Relaxed surfaces of ZnTe (F-43m)

Miller indices refer to the conventional cell with roughly a = 6.2 Å. A slab's termination, or an adsorbate's site, needn't be the most stable one. Unless it was free, the lattice is the bulk crystal's, which may come from another functional.

A (110) slab (7 Te and 7 Zn atoms), relaxed in r2SCAN:
14
Lattice="4.324 0 0 0 6.1151 0 0 0 27.2321" pbc="T T F"
Te 2.162 1.583 6.952
Zn 0 0.369 7.676
Zn 2.162 2.947 9.202
Te 0 4.492 9.323
Te 2.162 1.465 11.434
Zn 0 6.041 11.477
Zn 2.162 2.973 13.616
Te 0 4.506 13.616
Te 2.162 1.465 15.798
Zn 0 6.041 15.755
Te 0 4.492 17.909
Zn 2.162 2.947 18.031
Zn 0 0.369 19.556
Te 2.162 1.583 20.28

A (110) slab (10 Te and 10 Zn atoms), relaxed in r2SCAN with the first 4 atoms held:
20
Lattice="4.324 0 0 0 6.1151 0 0 0 33.7182" pbc="T T F"
Zn 0 0 15.778
Te 2.162 1.529 15.778
Zn 2.162 3.058 17.94
Te 0 4.586 17.94
Te 2.162 1.653 6.95
Zn 0 0.443 7.682
Zn 2.162 3.019 9.198
Te 0 4.564 9.328
Te 2.162 1.535 11.43
Zn 0 6.111 11.487
Zn 2.162 3.046 13.605
Te 0 4.579 13.63
Te 2.162 1.521 20.088
Zn 0 6.104 20.113
Zn 2.162 3.054 22.231
Te 0 4.593 22.288
Te 2.162 1.506 24.39
Zn 0 6.077 24.52
Zn 2.162 3.5 26.037
Te 0 4.711 26.768
